Relaxed structures from a DFT study of Mo on Se's site in free-standing monolayer 2H-MoSe2

They can include metastable forms and reference structures, such as a clean host or a free molecule. Learned potentials proposed many of the starting structures, and made any amorphous part.

A slab (Mo37Se71, charge +1, net moment 1 μB), relaxed in r2SCAN+rVV10:
108
Lattice="19.822 0 0 -9.911 17.1663 0 0 0 19" pbc="T T F"
Se 0.004 1.905 7.691
Se 3.373 1.875 7.83
Se 1.64 4.834 7.842
Se -8.2 16.169 7.833
Se 8.198 16.19 7.843
Se 16.534 1.923 7.916
Se -1.658 4.75 7.914
Se 4.963 4.773 7.945
Se -0.011 7.657 7.94
Se 9.912 13.342 7.945
Se -4.909 16.185 7.922
Se 4.928 16.209 7.941
Se 6.621 1.921 7.961
Se 9.919 1.916 7.984
Se 13.223 1.919 7.974
Se 8.265 4.773 7.984
Se 11.564 4.772 7.99
Se 14.862 4.771 7.966
Se -3.311 7.619 7.973
Se 3.309 7.634 7.961
Se 6.611 7.631 7.982
Se 9.913 7.628 7.992
Se 13.212 7.627 7.989
Se -4.96 10.481 7.984
Se -1.658 10.493 7.973
Se 1.653 10.496 7.971
Se 4.959 10.488 7.98
Se 8.26 10.486 7.982
Se 11.562 10.483 7.984
Se -6.614 13.334 7.962
Se -3.298 13.339 7.969
Se 3.3 13.348 7.971
Se 6.605 13.344 7.96
Se 0.001 13.351 7.975
Se -1.637 16.214 7.969
Se 1.648 16.217 7.974
Mo 0.03 0.047 9.379
Mo 1.629 2.812 9.375
Mo -1.52 2.789 9.531
Mo -6.597 17.16 9.526
Mo 6.604 0.004 9.609
Mo 9.913 0.005 9.636
Mo 13.221 0.006 9.622
Mo 16.521 0.02 9.554
Mo 4.918 2.859 9.582
Mo 8.256 2.865 9.638
Mo 11.574 2.864 9.643
Mo 14.903 2.867 9.612
Mo -0.018 5.711 9.552
Mo 3.283 5.69 9.58
Mo 6.598 5.716 9.632
Mo 9.911 5.723 9.65
Mo 13.222 5.718 9.644
Mo 16.531 5.69 9.611
Mo -1.654 8.576 9.621
Mo 1.647 8.574 9.614
Mo 4.952 8.576 9.635
Mo 8.26 8.583 9.646
Mo 11.562 8.583 9.65
Mo 14.869 8.573 9.643
Mo -3.307 11.441 9.636
Mo -0.002 11.442 9.632
Mo 3.305 11.443 9.633
Mo 13.209 11.445 9.638
Mo 6.612 11.451 9.635
Mo 9.912 11.454 9.632
Mo -8.277 14.339 9.584
Mo -4.96 14.306 9.609
Mo -1.654 14.307 9.629
Mo 1.654 14.308 9.632
Mo 4.961 14.314 9.614
Mo 8.277 14.337 9.58
Se 3.178 1.87 11.22
Se 16.637 1.904 11.226
Se 1.567 4.643 11.168
Se -1.591 4.672 11.225
Se -4.976 16.224 11.24
Se -8.291 16.343 11.223
Se 8.326 16.343 11.169
Mo 0.447 1.657 11.273
Se 6.566 1.914 11.264
Se 9.913 1.91 11.296
Se 13.254 1.91 11.282
Se 4.918 4.751 11.258
Se 8.248 4.767 11.3
Se 11.57 4.766 11.305
Se 14.893 4.754 11.286
Se -3.287 7.595 11.282
Se -0.003 7.593 11.252
Se 3.283 7.586 11.265
Se 6.598 7.623 11.296
Se 9.909 7.63 11.309
Se 13.221 7.625 11.305
Se -4.957 10.488 11.296
Se -1.652 10.48 11.288
Se 1.651 10.477 11.284
Se 4.956 10.49 11.292
Se 8.26 10.502 11.296
Se 11.558 10.501 11.3
Se -6.633 13.385 11.264
Se -3.315 13.357 11.283
Se -0.001 13.352 11.288
Se 3.315 13.359 11.284
Se 6.635 13.391 11.264
Se 9.907 13.391 11.258
Se -1.662 16.22 11.282
Se 1.662 16.218 11.288
Se 4.987 16.233 11.252

A slab (Mo37Se71, charge +1, net moment 3 μB), relaxed in r2SCAN+rVV10:
108
Lattice="19.822 0 0 -9.911 17.1663 0 0 0 19" pbc="T T F"
Se 0.001 1.903 7.681
Se 3.34 1.882 7.788
Se 16.484 1.883 7.788
Se -1.659 4.814 7.804
Se 1.66 4.816 7.802
Se -8.268 16.196 7.812
Se 8.268 16.196 7.811
Se 6.61 1.914 7.892
Se 9.911 1.913 7.906
Se 13.212 1.914 7.891
Se 4.963 4.771 7.877
Se 8.263 4.768 7.906
Se 11.56 4.768 7.906
Se 14.861 4.772 7.878
Se -3.318 7.634 7.884
Se 3.319 7.636 7.883
Se 6.613 7.628 7.903
Se 9.912 7.626 7.909
Se 13.21 7.628 7.903
Se 0 7.665 7.858
Se -4.962 10.489 7.899
Se -1.657 10.498 7.889
Se 1.657 10.498 7.889
Se 4.963 10.49 7.898
Se 8.262 10.483 7.901
Se 11.561 10.483 7.901
Se -6.612 13.343 7.881
Se -3.304 13.347 7.89
Se 3.304 13.347 7.889
Se 6.612 13.343 7.881
Se 9.911 13.338 7.877
Se 0 13.354 7.893
Se -4.941 16.197 7.865
Se -1.648 16.215 7.892
Se 1.648 16.215 7.892
Se 4.942 16.197 7.865
Mo -0.001 0.074 9.413
Mo -1.611 2.831 9.373
Mo 1.614 2.835 9.371
Mo 3.281 0.006 9.479
Mo 6.599 0.001 9.54
Mo 13.223 0.001 9.539
Mo 16.542 0.007 9.478
Mo 4.917 2.857 9.522
Mo 14.905 2.856 9.521
Mo -3.298 5.708 9.52
Mo 0 5.729 9.478
Mo 3.3 5.71 9.519
Mo -1.653 8.58 9.536
Mo 1.654 8.58 9.535
Mo 0 11.444 9.548
Mo -8.27 14.323 9.52
Mo -4.965 14.304 9.538
Mo -1.656 14.307 9.55
Mo 1.656 14.307 9.549
Mo 4.966 14.304 9.537
Mo 8.271 14.323 9.519
Mo 9.911 0.001 9.556
Mo 8.252 2.862 9.562
Mo 11.571 2.862 9.562
Mo 6.603 5.716 9.557
Mo 9.911 5.72 9.568
Mo 13.22 5.716 9.557
Mo 4.957 8.581 9.556
Mo 8.26 8.581 9.565
Mo 11.563 8.581 9.566
Mo 14.866 8.58 9.557
Mo -3.307 11.444 9.552
Mo 3.308 11.444 9.552
Mo 6.615 11.449 9.555
Mo 9.911 11.445 9.553
Mo 13.208 11.449 9.555
Se 3.182 1.884 11.141
Se 16.639 1.884 11.14
Se -1.588 4.692 11.143
Se 1.59 4.695 11.141
Se -8.316 16.3 11.131
Se 8.315 16.3 11.131
Se 6.567 1.907 11.197
Se 9.911 1.906 11.217
Se 13.255 1.907 11.197
Se 4.933 4.753 11.192
Se 8.252 4.765 11.222
Se 11.571 4.765 11.222
Se 14.89 4.752 11.192
Se -3.293 7.607 11.195
Se 0 7.612 11.174
Se 3.294 7.608 11.194
Se 6.602 7.624 11.218
Se 9.911 7.629 11.226
Se 13.22 7.624 11.219
Se -4.958 10.493 11.213
Se -1.652 10.484 11.203
Se 1.653 10.484 11.203
Se 4.959 10.494 11.212
Se 8.261 10.497 11.218
Se 11.561 10.497 11.218
Se -6.627 13.376 11.197
Se -3.314 13.357 11.204
Se 0 13.353 11.206
Se 3.314 13.357 11.204
Se 6.627 13.376 11.196
Se 9.911 13.375 11.191
Se -4.992 16.225 11.173
Se -1.663 16.216 11.207
Se 1.663 16.216 11.206
Se 4.992 16.225 11.172
Mo 0.006 2.345 11.319

A slab (Mo37Se71, charge +1, net moment 5 μB), relaxed in r2SCAN+rVV10:
108
Lattice="19.822 0 0 -9.911 17.1663 0 0 0 19" pbc="T T F"
Se 0 1.907 7.523
Se 3.315 1.919 7.631
Se 16.507 1.919 7.631
Se -1.668 4.772 7.631
Se 1.668 4.771 7.631
Se -8.264 16.196 7.631
Se 8.265 16.196 7.631
Se 6.611 1.916 7.712
Se 9.911 1.914 7.729
Se 13.211 1.916 7.712
Se 4.965 4.773 7.708
Se 8.263 4.772 7.732
Se 11.559 4.772 7.732
Se 14.857 4.773 7.708
Se -3.313 7.627 7.712
Se 0 7.636 7.693
Se 3.313 7.627 7.712
Se 6.613 7.63 7.732
Se 9.911 7.629 7.739
Se 13.209 7.63 7.732
Se -4.961 10.487 7.729
Se -1.656 10.49 7.716
Se 1.656 10.49 7.716
Se 4.962 10.486 7.729
Se 8.261 10.485 7.732
Se 11.561 10.485 7.732
Se -6.614 13.344 7.712
Se -3.306 13.348 7.716
Se 3.306 13.347 7.716
Se 6.614 13.344 7.712
Se 9.911 13.34 7.708
Se 0 13.351 7.719
Se -4.949 16.209 7.693
Se -1.65 16.216 7.716
Se 1.65 16.216 7.716
Se 4.949 16.208 7.693
Mo 0 0.071 9.225
Mo -1.59 2.825 9.224
Mo 1.59 2.824 9.224
Mo 3.266 0.021 9.304
Mo 16.556 0.021 9.304
Mo 4.929 2.86 9.35
Mo 0 5.678 9.304
Mo 3.289 5.699 9.35
Mo -8.271 14.328 9.35
Mo 6.598 0.007 9.363
Mo 9.911 0.002 9.378
Mo 13.224 0.007 9.363
Mo 8.251 2.863 9.385
Mo 11.57 2.863 9.385
Mo 14.893 2.859 9.35
Mo -3.289 5.7 9.35
Mo 6.604 5.719 9.385
Mo 9.911 5.721 9.396
Mo 13.218 5.719 9.385
Mo -1.653 8.57 9.363
Mo 1.654 8.57 9.363
Mo 4.954 8.575 9.385
Mo 8.259 8.583 9.396
Mo 11.563 8.583 9.396
Mo 14.868 8.575 9.385
Mo -3.306 11.443 9.378
Mo 0 11.438 9.374
Mo 3.306 11.442 9.378
Mo 6.613 11.449 9.385
Mo 9.911 11.448 9.385
Mo 13.209 11.449 9.385
Mo -4.967 14.31 9.363
Mo -1.656 14.308 9.374
Mo 1.657 14.307 9.374
Mo 4.967 14.309 9.363
Mo 8.271 14.328 9.35
Se 3.188 1.905 10.962
Se 6.574 1.908 11.024
Se 9.911 1.906 11.039
Se 13.247 1.908 11.025
Se 16.635 1.904 10.963
Se -1.592 4.669 10.962
Se 1.592 4.668 10.963
Se 4.933 4.755 11.021
Se 8.252 4.764 11.048
Se 11.57 4.764 11.048
Se 14.889 4.755 11.021
Se -3.288 7.6 11.024
Se 0 7.58 10.993
Se 3.288 7.6 11.024
Se 6.6 7.624 11.048
Se 13.222 7.625 11.048
Se -4.955 10.491 11.039
Se -1.65 10.477 11.028
Se 1.65 10.477 11.028
Se 4.955 10.49 11.039
Se 8.26 10.498 11.048
Se 11.562 10.498 11.048
Se -6.625 13.38 11.024
Se -3.314 13.359 11.028
Se 0 13.351 11.029
Se 3.314 13.359 11.029
Se 6.625 13.379 11.024
Se 9.911 13.377 11.021
Se -4.998 16.237 10.994
Se -1.664 16.217 11.028
Se 1.664 16.217 11.029
Se 4.998 16.236 10.994
Se -8.315 16.313 10.963
Se 8.315 16.314 10.963
Se 9.911 7.629 11.055
Mo -0.001 1.908 11.477

A slab (Mo37Se71, charge +2), relaxed in HSE06:
108
Lattice="19.6876 0 0 -9.8438 17.05 0 0 0 19" pbc="T T F"
Se -0.001 1.894 7.691
Se 3.327 1.864 7.895
Se 16.366 1.868 7.901
Se -1.638 4.783 7.903
Se 1.637 4.792 7.895
Se -8.159 16.081 7.9
Se 8.157 16.08 7.898
Se 6.574 1.901 7.981
Se 9.845 1.901 7.997
Se 13.116 1.901 7.982
Se 4.931 4.741 7.968
Se 8.208 4.74 7.997
Se 11.482 4.741 7.998
Se 14.758 4.741 7.972
Se -3.292 7.581 7.985
Se -0.001 7.628 7.956
Se 3.292 7.585 7.981
Se 6.569 7.579 7.996
Se 9.845 7.578 8.002
Se 13.12 7.579 7.999
Se -4.928 10.415 7.999
Se -1.647 10.427 7.991
Se 1.645 10.428 7.989
Se 4.928 10.416 7.996
Se 8.206 10.414 7.997
Se 11.483 10.414 7.999
Se -6.564 13.249 7.984
Se 6.562 13.249 7.981
Se -3.277 13.252 7.991
Se -0.001 13.261 7.993
Se 3.275 13.252 7.988
Se 9.845 13.252 7.971
Se -4.878 16.077 7.955
Se -1.63 16.102 7.989
Se 1.63 16.103 7.989
Se 4.878 16.078 7.954
Mo -0.002 0.095 9.475
Mo -1.556 2.792 9.48
Mo 1.565 2.799 9.466
Mo 6.561 0.002 9.63
Mo 9.844 0.005 9.646
Mo 13.127 0.002 9.629
Mo 4.897 2.842 9.605
Mo 8.199 2.846 9.646
Mo 11.49 2.846 9.647
Mo 14.791 2.842 9.608
Mo -3.268 5.659 9.61
Mo 0 5.699 9.562
Mo 3.27 5.662 9.605
Mo 6.557 5.68 9.642
Mo 13.132 5.68 9.645
Mo -1.641 8.522 9.632
Mo 1.641 8.522 9.629
Mo 4.923 8.519 9.646
Mo 14.765 8.518 9.649
Mo -3.286 11.364 9.648
Mo -0.001 11.365 9.644
Mo 3.286 11.364 9.646
Mo 6.568 11.369 9.646
Mo 9.844 11.374 9.644
Mo 13.119 11.369 9.649
Mo -8.217 14.232 9.609
Mo -4.925 14.209 9.631
Mo -1.642 14.209 9.644
Mo 1.642 14.209 9.643
Mo 4.924 14.209 9.629
Mo 8.216 14.229 9.606
Mo -6.548 17.042 9.561
Mo 6.548 17.041 9.561
Mo 9.844 5.685 9.654
Mo 8.205 8.524 9.654
Mo 11.483 8.524 9.655
Mo 0.024 1.899 11.153
Se 3.19 1.875 11.214
Se 16.498 1.872 11.215
Se -1.574 4.665 11.219
Se 1.579 4.667 11.212
Se -8.232 16.196 11.218
Se 8.23 16.191 11.212
Se 6.532 1.9 11.277
Se 9.844 1.899 11.299
Se 13.156 1.899 11.279
Se 4.9 4.723 11.272
Se 8.196 4.736 11.301
Se 11.491 4.736 11.302
Se 14.788 4.722 11.276
Se -3.27 7.548 11.281
Se 3.271 7.548 11.277
Se 0.001 7.562 11.263
Se 6.559 7.572 11.301
Se 9.844 7.578 11.309
Se 13.128 7.571 11.303
Se -4.926 10.417 11.301
Se -1.642 10.412 11.294
Se 1.642 10.412 11.292
Se 4.926 10.417 11.298
Se 8.206 10.425 11.301
Se 11.481 10.425 11.303
Se -6.583 13.286 11.28
Se -3.289 13.264 11.294
Se 0 13.261 11.295
Se 3.288 13.263 11.292
Se 6.581 13.285 11.277
Se 9.842 13.287 11.275
Se -4.935 16.111 11.263
Se -1.646 16.108 11.292
Se 1.646 16.108 11.292
Se 4.935 16.11 11.261

A slab (Mo37Se71, net moment 2 μB), relaxed in HSE06:
108
Lattice="19.6876 0 0 -9.8438 17.05 0 0 0 19" pbc="T T F"
Se -0.001 1.901 7.689
Se 3.32 1.886 7.815
Se 16.372 1.889 7.819
Se -1.644 4.754 7.833
Se 1.639 4.754 7.834
Se -8.16 16.081 7.807
Se 8.164 16.086 7.812
Se 6.575 1.901 7.896
Se 9.844 1.899 7.913
Se 13.114 1.9 7.897
Se 4.926 4.745 7.898
Se 8.204 4.744 7.922
Se 11.48 4.744 7.921
Se 14.757 4.746 7.894
Se -3.287 7.575 7.912
Se 0 7.593 7.892
Se 3.286 7.572 7.918
Se 6.564 7.584 7.93
Se 9.842 7.585 7.934
Se 13.12 7.584 7.926
Se -4.926 10.415 7.925
Se -1.642 10.417 7.916
Se 1.645 10.417 7.919
Se 4.927 10.416 7.931
Se 8.204 10.423 7.933
Se 11.481 10.423 7.93
Se -3.274 13.248 7.909
Se 3.279 13.249 7.914
Se -6.565 13.253 7.907
Se 0.003 13.253 7.914
Se 6.569 13.257 7.914
Se 9.842 13.265 7.904
Se -4.884 16.083 7.868
Se -1.628 16.097 7.903
Se 1.632 16.097 7.905
Se 4.89 16.085 7.874
Mo 0.006 0.063 9.37
Mo -1.597 2.794 9.408
Mo 1.598 2.788 9.403
Mo 3.299 0.004 9.476
Mo 6.567 -0.001 9.539
Mo 13.123 0.001 9.543
Mo 16.392 0.01 9.482
Mo 4.909 2.841 9.524
Mo 14.778 2.844 9.524
Mo -0.004 5.669 9.503
Mo 3.265 5.652 9.54
Mo 16.417 5.657 9.535
Mo -8.21 14.238 9.531
Mo -4.919 14.21 9.545
Mo 8.215 14.245 9.536
Mo 9.845 0 9.559
Mo 8.201 2.842 9.563
Mo 11.487 2.843 9.562
Mo 6.557 5.681 9.57
Mo 9.843 5.686 9.577
Mo 13.128 5.683 9.566
Mo -4.919 8.519 9.574
Mo -1.639 8.515 9.557
Mo 1.638 8.514 9.56
Mo 4.918 8.518 9.579
Mo 8.202 8.53 9.585
Mo 11.483 8.53 9.582
Mo -6.565 11.374 9.574
Mo -3.281 11.363 9.569
Mo 0.001 11.36 9.567
Mo 3.282 11.363 9.573
Mo 6.566 11.375 9.579
Mo 9.844 11.383 9.575
Mo -1.639 14.206 9.559
Mo 1.642 14.207 9.562
Mo 4.923 14.213 9.551
Se 3.195 1.879 11.128
Se 16.492 1.889 11.131
Se -1.583 4.63 11.141
Se 1.569 4.622 11.144
Se -8.232 16.228 11.124
Se 8.242 16.242 11.131
Se 6.537 1.893 11.191
Se 9.844 1.893 11.211
Se 13.152 1.896 11.192
Se 4.899 4.715 11.197
Se 8.196 4.731 11.22
Se 11.491 4.732 11.219
Se 14.786 4.719 11.194
Se -3.267 7.542 11.204
Se -0.002 7.54 11.189
Se 3.264 7.539 11.208
Se 6.556 7.571 11.229
Se 9.844 7.579 11.233
Se 13.131 7.573 11.225
Se -4.92 10.419 11.221
Se -1.64 10.407 11.215
Se 1.639 10.407 11.217
Se 4.921 10.42 11.226
Se 8.206 10.434 11.231
Se 11.484 10.434 11.228
Se -6.576 13.296 11.198
Se -3.286 13.266 11.208
Se 0 13.26 11.212
Se 3.288 13.268 11.212
Se 6.581 13.3 11.204
Se 9.846 13.307 11.199
Se -4.935 16.117 11.17
Se -1.645 16.106 11.203
Se 1.647 16.107 11.205
Se 4.938 16.122 11.175
Mo 0.025 1.75 11.311

A slab (Mo37Se71, charge -1, net moment 3 μB), relaxed in r2SCAN+rVV10:
108
Lattice="19.822 0 0 -9.911 17.1663 0 0 0 19" pbc="T T F"
Se 0 1.907 7.707
Se 3.339 1.89 7.771
Se 16.482 1.89 7.77
Se -1.656 4.808 7.77
Se 1.655 4.807 7.772
Se 14.862 4.771 7.849
Se 0 7.66 7.836
Se -8.227 16.189 7.772
Se -4.928 16.196 7.836
Se 4.929 16.196 7.836
Se 8.228 16.19 7.771
Se 6.617 1.907 7.859
Se 9.91 1.907 7.878
Se 13.204 1.907 7.858
Se 4.959 4.771 7.851
Se 8.26 4.768 7.879
Se 11.56 4.768 7.879
Se -3.309 7.638 7.858
Se 3.309 7.637 7.86
Se 6.608 7.631 7.88
Se 9.91 7.629 7.886
Se 13.213 7.631 7.879
Se -4.956 10.49 7.878
Se -1.653 10.499 7.868
Se 1.654 10.499 7.869
Se 4.956 10.49 7.879
Se 8.258 10.488 7.88
Se 11.564 10.488 7.88
Se -6.602 13.342 7.859
Se -3.297 13.345 7.869
Se 3.298 13.345 7.869
Se 6.603 13.342 7.859
Se 9.912 13.346 7.85
Se 0 13.351 7.874
Se -1.644 16.209 7.868
Se 1.644 16.209 7.868
Mo 0.001 0.016 9.367
Mo -1.639 2.853 9.366
Mo 1.637 2.852 9.366
Mo 4.939 2.854 9.489
Mo 8.254 2.857 9.532
Mo 11.567 2.857 9.531
Mo 14.882 2.854 9.486
Mo -3.291 5.711 9.487
Mo -0.001 5.725 9.453
Mo 3.289 5.71 9.489
Mo 6.6 5.718 9.528
Mo 9.91 5.719 9.54
Mo 13.22 5.718 9.526
Mo -4.951 8.58 9.531
Mo -1.65 8.584 9.513
Mo 1.65 8.584 9.513
Mo 4.95 8.58 9.532
Mo 8.257 8.584 9.54
Mo 11.564 8.583 9.54
Mo -6.607 11.449 9.532
Mo -3.302 11.444 9.531
Mo 0 11.444 9.529
Mo 3.302 11.445 9.532
Mo 6.607 11.449 9.532
Mo 9.911 11.451 9.528
Mo -8.261 14.322 9.489
Mo -4.953 14.305 9.513
Mo -1.651 14.304 9.529
Mo 1.652 14.304 9.529
Mo 4.954 14.305 9.513
Mo 8.262 14.323 9.488
Mo -6.603 17.164 9.453
Mo -3.303 17.164 9.513
Mo 0 17.164 9.531
Mo 3.303 17.164 9.512
Mo 6.605 17.164 9.453
Se 3.195 1.9 11.103
Se 16.627 1.9 11.102
Se -1.593 4.677 11.103
Se 1.59 4.676 11.103
Se 0 7.601 11.149
Se -4.979 16.226 11.149
Se 4.98 16.226 11.148
Se -8.306 16.31 11.103
Se 8.309 16.311 11.102
Se 6.574 1.906 11.168
Se 9.911 1.905 11.188
Se 13.248 1.906 11.167
Se 4.925 4.75 11.158
Se 8.249 4.763 11.19
Se 11.573 4.763 11.189
Se 14.896 4.75 11.156
Se -3.286 7.6 11.168
Se 3.286 7.6 11.169
Se 6.598 7.623 11.19
Se 9.911 7.629 11.196
Se 13.224 7.622 11.189
Se -4.953 10.49 11.188
Se -1.65 10.481 11.183
Se 1.651 10.482 11.183
Se 4.954 10.491 11.189
Se 8.26 10.501 11.19
Se 11.562 10.501 11.19
Se -6.623 13.38 11.169
Se -3.31 13.356 11.182
Se 0.001 13.351 11.186
Se 3.311 13.357 11.183
Se 6.624 13.381 11.168
Se 9.911 13.386 11.158
Se -1.66 16.215 11.182
Se 1.66 16.215 11.182
Mo -0.005 1.909 11.293

A slab (Mo37Se71, charge -1, net moment 1 μB), relaxed in r2SCAN+rVV10:
108
Lattice="19.822 0 0 -9.911 17.1663 0 0 0 19" pbc="T T F"
Se 3.477 1.834 7.718
Se 16.348 1.835 7.72
Se 6.681 1.881 7.863
Se 9.912 1.886 7.882
Se 13.143 1.881 7.862
Se 0 2.021 7.93
Se -1.662 4.829 7.882
Se 1.661 4.827 7.884
Se 4.98 4.785 7.892
Se 8.272 4.784 7.896
Se 11.55 4.785 7.896
Se 14.842 4.786 7.892
Se -3.317 7.633 7.947
Se 3.317 7.632 7.947
Se 6.616 7.661 7.929
Se 9.911 7.667 7.927
Se 13.206 7.662 7.929
Se 8.266 10.531 7.947
Se 11.556 10.531 7.947
Se -3.296 13.32 7.93
Se 0.001 13.307 7.933
Se 3.297 13.32 7.93
Se -6.618 13.373 7.934
Se 6.619 13.373 7.935
Se 9.911 13.406 7.948
Se -4.916 16.172 7.889
Se -1.633 16.169 7.896
Se 1.635 16.169 7.896
Se 4.918 16.173 7.889
Se -8.265 16.265 7.897
Se 8.267 16.264 7.896
Se 0 7.611 7.964
Se -4.964 10.502 7.951
Se -1.652 10.461 7.958
Se 1.653 10.46 7.958
Se 4.965 10.501 7.951
Mo 1.95 2.844 9.416
Mo 17.875 2.849 9.416
Mo 3.361 0.026 9.513
Mo 16.464 0.026 9.513
Mo 0 0.109 9.535
Mo 5.034 2.833 9.501
Mo 14.789 2.833 9.501
Mo 8.285 2.855 9.541
Mo 11.538 2.855 9.54
Mo -3.268 17.15 9.54
Mo 3.27 17.15 9.54
Mo -0.002 5.715 9.622
Mo 3.326 5.701 9.569
Mo 6.626 5.731 9.559
Mo 9.911 5.737 9.561
Mo 13.196 5.732 9.558
Mo 16.496 5.702 9.569
Mo -1.655 8.558 9.618
Mo 1.655 8.557 9.618
Mo 4.967 8.59 9.601
Mo 8.264 8.61 9.592
Mo 11.558 8.611 9.592
Mo 14.855 8.591 9.601
Mo -3.302 11.433 9.606
Mo 0.001 11.418 9.609
Mo 3.303 11.432 9.606
Mo -6.613 11.474 9.604
Mo 6.614 11.473 9.604
Mo 9.911 11.49 9.605
Mo -4.941 14.297 9.577
Mo -1.644 14.282 9.58
Mo 1.646 14.282 9.58
Mo 4.942 14.297 9.578
Mo -8.251 14.374 9.582
Mo 8.253 14.374 9.582
Mo 0.001 17.146 9.552
Mo 0.002 2.616 10.816
Se 3.399 1.887 11.19
Se 6.647 1.894 11.192
Se 9.912 1.895 11.206
Se 13.177 1.895 11.192
Se 16.426 1.888 11.189
Se 4.996 4.729 11.193
Se 14.827 4.73 11.193
Se 8.27 4.762 11.209
Se 11.552 4.762 11.208
Se 6.623 7.625 11.241
Se 9.911 7.637 11.237
Se 13.2 7.625 11.24
Se 0.001 13.339 11.248
Se -6.614 13.403 11.247
Se -3.299 13.351 11.247
Se 3.3 13.351 11.247
Se 6.615 13.403 11.247
Se 9.912 13.432 11.241
Se -4.936 16.223 11.197
Se -1.642 16.203 11.219
Se 1.644 16.203 11.219
Se 4.938 16.224 11.197
Se -8.266 16.364 11.203
Se 8.267 16.364 11.203
Se -1.666 4.688 11.253
Se 1.664 4.687 11.252
Se -3.325 7.595 11.252
Se 0 7.608 11.282
Se 3.325 7.593 11.252
Se -4.967 10.499 11.26
Se -1.657 10.472 11.268
Se 1.658 10.471 11.268
Se 4.967 10.499 11.26
Se 8.266 10.521 11.257
Se 11.557 10.521 11.257

A slab (Mo37Se71, charge -1, net moment 3 μB), relaxed in HSE06:
108
Lattice="19.6876 0 0 -9.8438 17.05 0 0 0 19" pbc="T T F"
Se 0 1.894 7.688
Se 3.316 1.879 7.739
Se 16.371 1.879 7.737
Se -1.645 4.775 7.737
Se 1.645 4.774 7.739
Se -8.171 16.08 7.739
Se 8.173 16.079 7.738
Se 6.571 1.895 7.822
Se 9.843 1.895 7.839
Se 13.115 1.895 7.82
Se 4.925 4.738 7.816
Se 8.204 4.736 7.841
Se 11.482 4.736 7.84
Se 14.761 4.739 7.813
Se -3.286 7.586 7.82
Se 0 7.606 7.801
Se 3.287 7.586 7.823
Se 6.563 7.579 7.842
Se 9.843 7.578 7.847
Se 13.124 7.58 7.84
Se -4.922 10.419 7.839
Se -1.641 10.428 7.83
Se 1.643 10.428 7.83
Se 4.923 10.419 7.84
Se 8.202 10.418 7.841
Se 11.485 10.418 7.841
Se -6.558 13.252 7.822
Se -3.275 13.256 7.83
Se 0 13.261 7.835
Se 3.276 13.256 7.83
Se 6.559 13.253 7.822
Se 9.844 13.256 7.816
Se -4.897 16.088 7.801
Se -1.633 16.1 7.83
Se 1.632 16.1 7.829
Se 4.898 16.089 7.8
Mo 0.001 0.007 9.329
Mo -1.635 2.838 9.328
Mo 1.633 2.838 9.33
Mo 3.285 -0.001 9.413
Mo 16.404 -0.002 9.411
Mo 4.908 2.836 9.447
Mo 14.779 2.836 9.445
Mo -3.27 5.674 9.445
Mo 0 5.686 9.412
Mo 3.269 5.674 9.447
Mo -8.204 14.223 9.447
Mo 8.206 14.224 9.447
Mo 8.199 2.839 9.486
Mo 11.488 2.839 9.485
Mo 6.557 5.68 9.483
Mo 9.844 5.681 9.493
Mo 13.13 5.68 9.481
Mo -4.918 8.523 9.485
Mo -1.639 8.527 9.468
Mo 1.64 8.527 9.469
Mo 4.918 8.523 9.487
Mo 8.202 8.526 9.494
Mo 11.486 8.526 9.493
Mo -6.562 11.371 9.486
Mo -3.279 11.367 9.485
Mo 0 11.367 9.483
Mo 3.28 11.368 9.486
Mo 6.562 11.371 9.487
Mo 9.844 11.373 9.483
Mo -4.919 14.208 9.469
Mo -1.64 14.208 9.483
Mo 1.641 14.208 9.483
Mo 4.92 14.209 9.468
Mo -3.28 17.048 9.469
Mo 0 17.048 9.485
Mo 3.28 17.048 9.467
Se 3.183 1.888 11.057
Se 6.532 1.893 11.117
Se 9.844 1.893 11.134
Se 13.155 1.893 11.115
Se 16.504 1.888 11.054
Se -1.587 4.654 11.054
Se 1.585 4.654 11.056
Se 4.894 4.72 11.108
Se 8.194 4.732 11.137
Se 11.494 4.731 11.136
Se 14.793 4.72 11.105
Se -3.265 7.552 11.116
Se 0 7.552 11.098
Se 3.265 7.552 11.118
Se 6.554 7.572 11.137
Se 9.844 7.577 11.143
Se 13.134 7.572 11.136
Se -4.92 10.42 11.135
Se -1.639 10.411 11.13
Se 1.64 10.412 11.13
Se 4.921 10.421 11.136
Se 8.204 10.43 11.137
Se 11.484 10.429 11.137
Se -6.576 13.287 11.117
Se -3.287 13.266 11.13
Se 0.001 13.261 11.133
Se 3.288 13.267 11.13
Se 6.577 13.288 11.117
Se 9.844 13.293 11.108
Se -4.944 16.115 11.099
Se -1.648 16.105 11.13
Se 1.648 16.106 11.129
Se 4.945 16.116 11.097
Se -8.246 16.191 11.056
Se 8.248 16.192 11.055
Mo -0.006 1.896 11.312
